Relaxed structures: Cmc21 K2Se3(100) on R-3m NaHoS2(0001)

2 cells of K2Se3(100) on 12 of NaHoS2(0001), with [001] along [11-20]; the film is strained by +3.8% and −1.4% in the plane and −0.3% along its normal. The learned potential PET-MAD placed the film on the substrate, for up to three pairs of terminations. DFT then relaxed up to 6 Å on each side of the interface, with the rest of the substrate held and the rest of the film rigid, and the same atoms of each slab alone.

The interface (36 Ho, 48 K, 36 Na, 72 S and 72 Se atoms), relaxed in r2SCAN+rVV10:
264
Lattice="-3.9324 6.8112 0 -17.696 -10.2168 0 0 0 57.6" pbc="T T F"
Na -15.758 -6.827 7.02
Na -17.724 -3.422 7.02
Na -9.86 -3.422 7.02
Na -11.826 -0.016 7.02
Na -3.961 -0.016 7.02
Na -5.927 3.389 7.02
S -13.775 -7.953 8.377
S -17.691 -7.942 8.434
S -19.657 -4.536 8.434
S -15.741 -4.547 8.377
S -11.792 -4.536 8.434
S -7.876 -4.547 8.377
S -13.759 -1.13 8.434
S -9.842 -1.142 8.377
S -5.894 -1.13 8.434
S -1.977 -1.142 8.377
S -7.86 2.275 8.434
S -3.944 2.264 8.377
Ho -13.747 -5.668 9.902
Ho -15.713 -2.263 9.902
Ho -7.848 -2.263 9.902
Ho -9.814 1.143 9.902
Ho -1.95 1.143 9.902
Ho -3.916 4.548 9.902
Ho -15.752 -9.094 9.961
Ho -17.718 -5.688 9.961
Ho -9.853 -5.688 9.961
Ho -11.819 -2.283 9.961
Ho -3.954 -2.283 9.961
Ho -5.92 1.123 9.961
S -15.711 -6.798 11.451
S -11.819 -6.823 11.454
S -17.677 -3.392 11.451
S -13.785 -3.417 11.454
S -9.812 -3.392 11.451
S -5.92 -3.417 11.454
S -11.778 0.013 11.451
S -7.886 -0.011 11.454
S -3.913 0.013 11.451
S -0.021 -0.011 11.454
S -5.879 3.419 11.451
S -1.988 3.394 11.454
Na -17.696 -7.946 13.232
Na -13.764 -7.946 13.232
Na -19.662 -4.541 13.232
Na -15.73 -4.541 13.232
Na -11.797 -4.541 13.232
Na -7.865 -4.541 13.232
Na -13.764 -1.135 13.232
Na -9.831 -1.135 13.232
Na -5.899 -1.135 13.232
Na -1.966 -1.135 13.232
Na -7.865 2.27 13.232
Na -3.932 2.27 13.232
S -15.73 -9.082 15.001
S -17.696 -5.676 15.001
S -13.764 -5.676 15.001
S -9.831 -5.676 15.001
S -15.73 -2.27 15.001
S -11.797 -2.27 15.001
S -7.865 -2.27 15.001
S -3.932 -2.27 15.001
S -9.831 1.135 15.001
S -5.899 1.135 15.001
S -1.966 1.135 15.001
S -3.932 4.541 15.001
Ho -15.73 -6.811 16.507
Ho -11.797 -6.811 16.507
Ho -17.696 -3.406 16.507
Ho -13.764 -3.406 16.507
Ho -9.831 -3.406 16.507
Ho -5.899 -3.406 16.507
Ho -11.797 0 16.507
Ho -7.865 0 16.507
Ho -3.932 0 16.507
Ho 0 0 16.507
Ho -5.899 3.406 16.507
Ho -1.966 3.406 16.507
S -17.696 -7.946 18.013
S -13.764 -7.946 18.013
S -19.662 -4.541 18.013
S -15.73 -4.541 18.013
S -11.797 -4.541 18.013
S -7.865 -4.541 18.013
S -13.764 -1.135 18.013
S -9.831 -1.135 18.013
S -5.899 -1.135 18.013
S -1.966 -1.135 18.013
S -7.865 2.27 18.013
S -3.933 2.27 18.013
Na -15.73 -9.082 19.782
Na -17.696 -5.676 19.782
Na -13.764 -5.676 19.782
Na -9.831 -5.676 19.782
Na -15.73 -2.27 19.782
Na -11.797 -2.27 19.782
Na -7.865 -2.27 19.782
Na -3.932 -2.27 19.782
Na -9.831 1.135 19.782
Na -5.899 1.135 19.782
Na -1.966 1.135 19.782
Na -3.932 4.541 19.782
S -17.685 -10.205 21.574
S -19.638 -6.817 21.573
S -15.746 -6.84 21.587
S -17.704 -3.408 21.574
S -13.763 -3.393 21.556
S -9.844 -3.405 21.56
S -5.885 -3.389 21.567
S -15.714 -0.012 21.569
S -11.819 -0.018 21.581
S -7.848 0.009 21.581
S -3.948 -0.012 21.582
S -5.915 3.386 21.574
Ho -7.838 -4.523 23.04
Ho -17.724 -7.976 23.123
Ho -19.681 -4.551 23.083
Ho -15.714 -4.546 23.053
Ho -11.827 -4.55 23.057
Ho -13.789 -1.165 23.1
Ho -17.679 -1.127 23.08
Ho -9.807 -1.121 23.066
Ho -5.912 -1.144 23.112
Ho -7.891 2.267 23.105
Ho -3.905 2.28 23.065
Ho -5.88 5.673 23.07
S -13.737 -5.671 24.531
S -9.857 -5.67 24.541
S -3.905 4.534 24.515
S -17.709 -5.693 24.571
S -15.728 -2.296 24.606
S -11.79 -2.286 24.621
S -7.861 -2.273 24.561
S -9.846 1.136 24.569
S -1.984 1.105 24.609
S -5.908 1.17 24.608
S -7.858 4.525 24.607
S -15.724 -9.062 24.655
Na -9.758 -3.43 25.947
Na -11.814 0.023 25.947
Na -15.684 -6.667 25.993
Na -17.696 -3.472 25.971
Na -3.958 -0.056 26.06
Na -5.779 3.519 26.058
Se -6.29 0.671 27.689
Se -15.454 -4.263 27.827
Se -1.261 -0.632 27.765
Se -13.764 0.969 27.796
K -12.436 -3.878 29.243
K -15.82 -1.251 29.3
K -7.12 3.792 29.531
Se -15.053 -5.773 29.634
K -3.52 1.277 29.57
Se -4.183 5.044 29.592
Se -6.077 -0.647 29.692
K -9.062 0.55 29.706
K -17.406 -8.789 29.776
Se -12.852 -0.017 29.787
K -18.038 -4.583 29.931
K -8.486 -3.627 29.936
Se -15.021 -4.345 31.54
Se -18.491 -1.785 31.547
Se -10.715 -1.813 31.547
Se -19.525 -6.914 31.567
Se -14.216 0.76 31.579
Se -6.211 0.837 31.576
Se -9.661 3.304 31.57
Se -5.332 5.816 31.553
K -16.64 -6.48 33.417
K -12.96 -6.32 33.419
K -20.348 -4.073 33.417
Se -10.366 -3.3 33.424
Se -17.384 -2.849 33.421
K -13.475 -2.072 33.42
K -7.792 -1.372 33.417
K -4.112 -1.212 33.419
K -11.5 1.036 33.417
Se -1.518 1.809 33.424
Se -8.536 2.259 33.421
K -4.627 3.036 33.42
Se -19.422 -6.924 35.287
Se -18.542 -1.898 35.286
Se -10.573 -1.816 35.287
Se -9.694 3.211 35.286
Se -14.998 -4.381 35.352
Se -14.109 0.652 35.35
Se -6.15 0.728 35.352
Se -5.261 5.761 35.35
K -17.384 -8.874 37.219
Se -14.79 -5.854 37.224
K -17.899 -4.626 37.221
K -12.216 -3.926 37.217
K -8.536 -3.766 37.219
K -15.924 -1.518 37.217
Se -5.942 -0.745 37.224
Se -12.96 -0.295 37.221
K -9.051 0.482 37.221
K -3.368 1.183 37.217
K -7.076 3.59 37.217
Se -4.112 4.813 37.221
Se -14.998 -4.37 39.087
Se -14.118 0.657 39.087
Se -6.15 0.738 39.087
Se -5.27 5.765 39.087
Se -19.422 -6.935 39.153
Se -18.533 -1.902 39.151
Se -10.574 -1.826 39.153
Se -9.685 3.207 39.151
K -16.64 -6.48 41.017
K -12.96 -6.32 41.019
K -20.348 -4.073 41.017
Se -10.366 -3.3 41.025
Se -17.384 -2.849 41.021
K -13.475 -2.072 41.021
K -7.792 -1.372 41.017
K -4.112 -1.212 41.019
K -11.5 1.036 41.017
Se -1.518 1.809 41.025
Se -8.536 2.259 41.021
K -4.627 3.036 41.021
Se -19.422 -6.924 42.887
Se -18.542 -1.898 42.887
Se -10.573 -1.816 42.887
Se -9.694 3.211 42.887
Se -14.998 -4.381 42.953
Se -14.109 0.652 42.951
Se -6.15 0.728 42.953
Se -5.261 5.761 42.951
K -17.384 -8.874 44.819
Se -14.79 -5.854 44.825
K -17.899 -4.626 44.821
K -12.216 -3.926 44.817
K -8.536 -3.766 44.819
K -15.924 -1.518 44.817
Se -5.942 -0.745 44.825
Se -12.96 -0.295 44.821
K -9.051 0.482 44.821
K -3.368 1.183 44.817
K -7.076 3.59 44.817
Se -4.112 4.813 44.821
Se -19.441 -6.941 46.709
Se -15.13 -4.395 46.706
Se -18.552 -1.878 46.704
Se -10.593 -1.833 46.709
Se -14.042 0.747 46.702
Se -6.282 0.713 46.706
Se -9.704 3.231 46.704
Se -5.194 5.855 46.702
K -12.909 -6.158 48.359
K -13.63 -2.042 48.386
K -4.061 -1.05 48.359
K -4.782 3.067 48.386
Se -10.592 -3.229 48.646
Se -17.337 -2.567 48.642
Se -1.744 1.879 48.646
Se -8.489 2.542 48.642
K -16.867 -6.384 48.883
K -20.307 -3.84 48.872
K -8.019 -1.276 48.883
K -11.459 1.269 48.872
Se -14.386 -8.18 50.412
Se -5.538 -3.072 50.412
Se -11.121 -1.775 50.414
Se -2.273 3.333 50.414

The strained slab of Cmc21 K2Se3(100) alone (48 K and 72 Se atoms), relaxed in r2SCAN+rVV10:
120
Lattice="-3.9324 6.8112 0 -17.696 -10.2168 0 0 0 35.84" pbc="T T F"
Se -10.049 -5.661 6.66
Se -15.496 -4.271 6.657
Se -1.197 -0.548 6.659
Se -6.645 0.843 6.657
K -12.47 -3.792 8.171
K -15.913 -1.24 8.175
K -3.618 1.321 8.17
K -7.066 3.873 8.172
Se -15.029 -5.744 8.425
Se -6.178 -0.633 8.424
Se -12.948 0.002 8.428
Se -4.098 5.114 8.429
K -18.059 -4.557 8.644
K -9.21 0.55 8.644
K -17.376 -8.703 8.671
K -8.531 -3.599 8.671
Se -19.571 -6.905 10.357
Se -15.038 -4.326 10.351
Se -18.506 -1.772 10.358
Se -10.724 -1.798 10.356
Se -14.174 0.717 10.352
Se -6.188 0.781 10.351
Se -9.658 3.335 10.358
Se -5.326 5.827 10.352
K -16.657 -6.457 12.218
K -12.977 -6.297 12.22
K -20.365 -4.05 12.218
Se -10.383 -3.277 12.226
Se -17.401 -2.826 12.222
K -13.492 -2.049 12.222
K -7.809 -1.349 12.218
K -4.129 -1.189 12.22
K -11.517 1.059 12.218
Se -1.535 1.832 12.226
Se -8.553 2.282 12.222
K -4.644 3.059 12.222
Se -19.438 -6.901 14.088
Se -18.558 -1.875 14.088
Se -10.59 -1.793 14.088
Se -9.71 3.234 14.088
Se -15.015 -4.358 14.153
Se -14.126 0.675 14.152
Se -6.167 0.751 14.153
Se -5.278 5.784 14.152
K -17.401 -8.851 16.02
Se -14.807 -5.831 16.026
K -17.916 -4.603 16.022
K -12.233 -3.903 16.018
K -8.553 -3.743 16.02
K -15.941 -1.495 16.018
Se -5.959 -0.723 16.026
Se -12.977 -0.272 16.022
K -9.068 0.505 16.022
K -3.385 1.206 16.018
K -7.092 3.613 16.018
Se -4.129 4.836 16.022
Se -15.014 -4.347 17.888
Se -14.134 0.679 17.888
Se -6.166 0.761 17.888
Se -5.286 5.788 17.888
Se -19.439 -6.912 17.954
Se -18.55 -1.879 17.952
Se -10.591 -1.803 17.954
Se -9.702 3.23 17.952
K -16.657 -6.457 19.818
K -12.977 -6.297 19.82
K -20.365 -4.05 19.818
Se -10.383 -3.277 19.826
Se -17.401 -2.826 19.822
K -13.492 -2.049 19.822
K -7.809 -1.349 19.818
K -4.129 -1.189 19.82
K -11.517 1.059 19.818
Se -1.535 1.832 19.826
Se -8.553 2.282 19.822
K -4.644 3.059 19.822
Se -19.438 -6.901 21.688
Se -18.558 -1.875 21.688
Se -10.59 -1.793 21.688
Se -9.71 3.234 21.688
Se -15.015 -4.358 21.754
Se -14.126 0.675 21.752
Se -6.167 0.751 21.754
Se -5.278 5.784 21.752
K -17.401 -8.851 23.62
Se -14.807 -5.831 23.626
K -17.916 -4.603 23.622
K -12.233 -3.903 23.619
K -8.553 -3.743 23.62
K -15.941 -1.495 23.618
Se -5.959 -0.723 23.626
Se -12.977 -0.272 23.623
K -9.068 0.505 23.622
K -3.385 1.206 23.619
K -7.092 3.613 23.618
Se -4.129 4.836 23.623
Se -19.458 -6.918 25.51
Se -15.146 -4.372 25.507
Se -18.569 -1.855 25.505
Se -10.61 -1.81 25.51
Se -6.298 0.736 25.507
Se -14.059 0.77 25.503
Se -9.721 3.253 25.505
Se -5.211 5.878 25.503
K -12.926 -6.135 27.16
K -13.647 -2.019 27.187
K -4.078 -1.027 27.16
K -4.799 3.089 27.187
Se -10.609 -3.206 27.447
Se -17.353 -2.543 27.443
Se -1.761 1.902 27.447
Se -8.505 2.565 27.443
K -16.884 -6.361 27.684
K -20.324 -3.817 27.673
K -8.036 -1.252 27.684
K -11.476 1.292 27.673
Se -14.403 -8.157 29.213
Se -5.555 -3.049 29.213
Se -11.138 -1.752 29.215
Se -2.29 3.356 29.215
